Relaxed surfaces of Mn2VAl (Fm-3m)

Miller indices refer to the conventional cell with roughly a = 5.7 Å. A slab's termination, or an adsorbate's site, needn't be the most stable one. Unless it was free, the lattice is the bulk crystal's, which may come from another functional.

A (110) slab (6 Al, 12 Mn and 6 V atoms, net moment 14.9 μB), relaxed in PBEsol:
24
Lattice="4.0596 0 0 0 5.7411 0 0 0 24.709" pbc="T T F"
Al 0 2.871 7.114
Mn 2.03 1.407 7.33
Mn 2.03 4.334 7.33
V 0 0 7.41
Mn 0 1.442 9.274
V 2.03 2.871 9.308
Mn 0 4.299 9.274
Al 2.03 0 9.374
V 0 0 11.347
Al 0 2.871 11.322
Mn 2.03 1.438 11.358
Mn 2.03 4.303 11.358
Al 2.03 0 13.387
Mn 0 1.432 13.351
V 2.03 2.871 13.362
Mn 0 4.309 13.351
Al 0 2.871 15.335
V 0 0 15.401
Mn 2.03 1.428 15.435
Mn 2.03 4.313 15.435
V 2.03 2.871 17.299
Mn 0 1.464 17.379
Mn 0 4.278 17.379
Al 2.03 0 17.595

A (100) slab (4 Al, 8 Mn and 4 V atoms, net moment 10.6 μB), relaxed in PBEsol with the first 8 atoms held:
16
Lattice="4.0596 0 0 0 4.0596 0 0 0 24.607" pbc="T T F"
Al 0 0 10.151
V 2.03 2.03 10.151
Mn 2.03 0 11.586
Mn 0 2.03 11.586
V 0 0 13.021
Al 2.03 2.03 13.021
Mn 2.03 0 14.456
Mn 0 2.03 14.456
Al 2.03 2.03 7.263
V 0 0 7.478
Mn 2.03 0 8.677
Mn 0 2.03 8.677
Al 0 0 15.907
V 2.03 2.03 15.874
Mn 2.03 0 17.471
Mn 0 2.03 17.471

A (531) slab (11 Al, 22 Mn and 11 V atoms, net moment 29.1 μB), relaxed in PBEsol with the first 16 atoms held:
44
Lattice="7.0314 0 0 -1.1719 6.9331 0 0 0 24.9921" pbc="T T F"
Al 2.344 2.773 10.676
Mn 1.172 4.952 10.919
V 1.172 0.198 11.162
Mn 0 2.377 11.404
Al 5.86 4.556 11.647
Mn 4.688 6.735 11.89
V 4.688 1.981 12.132
Mn 3.516 4.16 12.375
Al 2.344 6.339 12.617
Mn 2.344 1.585 12.86
V 1.172 3.764 13.103
Mn 0 5.943 13.345
Al 0 1.189 13.588
Mn 5.86 3.367 13.83
V 4.688 5.546 14.073
Mn 4.688 0.792 14.316
Mn 5.996 2.066 7.53
V -1.152 6.845 7.536
Al 4.731 4.296 7.7
Mn 3.615 6.494 8.041
V 3.575 1.707 8.384
Mn 2.339 3.858 8.445
Al 1.202 6.098 8.658
Mn 1.182 1.399 8.931
V -0.012 3.567 9.301
Mn 5.868 5.754 9.453
Al 5.877 0.979 9.765
Mn 4.692 3.147 9.914
V 3.512 5.319 10.188
Mn 3.512 0.586 10.405
Al 3.512 2.977 14.54
Mn 2.347 5.166 14.825
V 2.339 0.421 15.045
Mn 1.157 2.606 15.301
Al -0.023 4.778 15.46
Mn 7.022 0 15.8
V 5.845 2.185 15.941
Mn 4.672 4.358 16.282
Al 3.526 6.584 16.627
Mn 3.467 1.871 16.79
V 2.234 4.015 16.829
Mn 1.066 6.22 17.187
Al 1.049 1.476 17.534
Mn -0.2 3.726 17.702

A (210) slab (8 Al, 16 Mn and 8 V atoms, net moment 20.9 μB), relaxed in PBEsol with the first 12 atoms held:
32
Lattice="5.7411 0 0 -2.8706 6.4188 0 0 0 24.1882" pbc="T T F"
Mn -1.435 3.209 10.489
Mn 1.435 3.209 10.489
V 0 1.284 11.131
Al 2.871 1.284 11.131
Mn -1.435 5.777 11.773
Mn 1.435 5.777 11.773
Al 0 3.851 12.415
V 2.871 3.851 12.415
Mn 1.435 1.926 13.057
Mn 4.306 1.926 13.057
Al 0 0 13.699
V 2.871 0 13.699
Al 2.871 0.064 7.289
V 2.871 6.397 7.517
Mn -1.449 4.582 7.973
Mn 1.449 4.582 7.973
Al 0 2.6 8.471
V 2.871 2.616 8.679
Mn 1.418 0.664 9.191
Mn 4.323 0.664 9.191
V 0 5.142 9.867
Al 2.871 5.148 9.913
Mn -1.442 4.49 14.37
Mn 1.442 4.49 14.37
Al 2.871 2.513 14.95
V 0 2.56 14.927
Mn 1.41 0.586 15.683
Mn 4.331 0.586 15.683
V 2.871 4.983 16.135
Al 0 5.067 16.408
Mn 1.413 2.967 16.954
Mn 4.328 2.967 16.954

A (210) slab (16 Al, 32 Mn and 16 V atoms, net moment 41.9 μB), relaxed in PBEsol:
64
Lattice="5.7411 0 0 0 12.8375 0 0 0 24.83" pbc="T T F"
Al 2.871 0.102 7.291
V 0 0.013 7.521
Mn 1.412 4.727 7.895
Mn 4.329 4.727 7.895
Mn 1.434 11.02 7.965
Mn 4.307 11.02 7.965
Al 2.871 8.987 8.359
Al 0 2.654 8.486
V 0 9.082 8.619
V 2.871 2.672 8.71
Mn 1.412 0.691 9.186
Mn 4.329 0.691 9.186
Mn 1.4 7.091 9.159
Mn 4.341 7.091 9.159
V 0 5.128 9.93
Al 2.871 5.176 9.905
Al 0 11.585 9.907
V 2.871 11.576 9.854
Mn 1.44 9.616 10.42
Mn 4.301 9.616 10.42
Mn 1.445 3.214 10.489
Mn 4.296 3.214 10.489
V 0 1.314 11.138
Al 2.871 1.279 11.14
Al 0 7.697 11.131
V 2.871 7.706 11.112
Mn 1.431 5.77 11.807
Mn 4.31 5.77 11.807
Mn 1.435 12.203 11.776
Mn 4.306 12.203 11.776
V 2.871 3.857 12.434
V 0 10.264 12.396
Al 2.871 10.277 12.379
Al 0 3.845 12.451
Mn 1.44 8.351 13.024
Mn 4.302 8.351 13.024
Mn 1.436 1.919 13.054
Mn 4.305 1.919 13.054
Al 0 0.005 13.691
V 0 6.415 13.718
Al 2.871 6.424 13.699
V 2.871 12.808 13.692
Mn 1.425 10.907 14.342
Mn 4.316 10.907 14.342
Mn 1.431 4.505 14.41
Mn 4.311 4.505 14.41
Al 2.871 2.536 14.923
Al 0 8.945 14.925
V 2.871 8.994 14.9
V 0 2.545 14.976
Mn 1.458 0.593 15.644
Mn 4.283 0.593 15.644
Mn 1.471 7.031 15.671
Mn 4.27 7.031 15.671
V 0 11.449 16.12
V 2.871 5.039 16.211
Al 2.871 11.468 16.344
Al 0 5.134 16.471
Mn 1.436 3.101 16.865
Mn 4.305 3.101 16.865
Mn 1.458 9.394 16.935
Mn 4.283 9.394 16.935
V 2.871 1.271 17.309
Al 0 1.182 17.539

A (331) slab (16 Al, 32 Mn and 16 V atoms, net moment 41.3 μB), relaxed in PBEsol:
64
Lattice="4.0596 0 0 0 17.6953 0 0 0 25.0968" pbc="T T F"
V 0 0.121 7.563
Mn 0 7.404 7.673
Mn 2.03 16.278 7.676
Al 0 14.852 7.812
Al 2.03 5.917 7.854
Mn 0 4.539 8.303
Mn 2.03 13.478 8.314
V 2.03 3.209 8.727
V 0 12.15 8.735
Mn 0 1.884 9.021
Mn 2.03 10.732 8.964
Al 2.03 0.506 9.246
Al 0 9.326 9.231
Mn 2.03 7.912 9.493
Mn 0 16.803 9.523
V 0 6.486 9.901
V 2.03 15.371 9.909
Mn 2.03 5.083 10.227
Mn 0 13.964 10.212
Al 0 3.725 10.647
Al 2.03 12.581 10.628
Mn 2.03 2.32 10.918
Mn 0 11.17 10.894
V 2.03 9.758 11.238
V 0 0.92 11.292
Mn 0 8.387 11.563
Mn 2.03 17.241 11.554
Al 2.03 6.985 11.856
Al 0 15.841 11.857
Mn 0 5.602 12.211
Mn 2.03 14.452 12.199
V 0 13.043 12.539
V 2.03 4.187 12.558
Mn 0 2.778 12.898
Mn 2.03 11.628 12.886
Al 2.03 1.389 13.24
Al 0 10.244 13.241
Mn 2.03 8.842 13.534
Mn 0 17.684 13.543
V 2.03 16.31 13.805
V 0 7.471 13.859
Mn 2.03 6.059 14.203
Mn 0 14.91 14.179
Al 2.03 13.504 14.45
Al 0 4.649 14.468
Mn 2.03 3.266 14.885
Mn 0 12.146 14.87
V 0 1.859 15.188
V 2.03 10.743 15.195
Mn 2.03 0.427 15.574
Mn 0 9.318 15.604
Al 2.03 7.903 15.866
Al 0 16.724 15.851
Mn 0 6.497 16.133
Mn 2.03 15.345 16.076
V 2.03 5.079 16.362
V 0 14.02 16.37
Mn 0 3.751 16.783
Mn 2.03 12.69 16.794
Al 0 11.312 17.242
Al 2.03 2.377 17.285
Mn 0 0.951 17.421
Mn 2.03 9.825 17.423
V 2.03 17.109 17.534
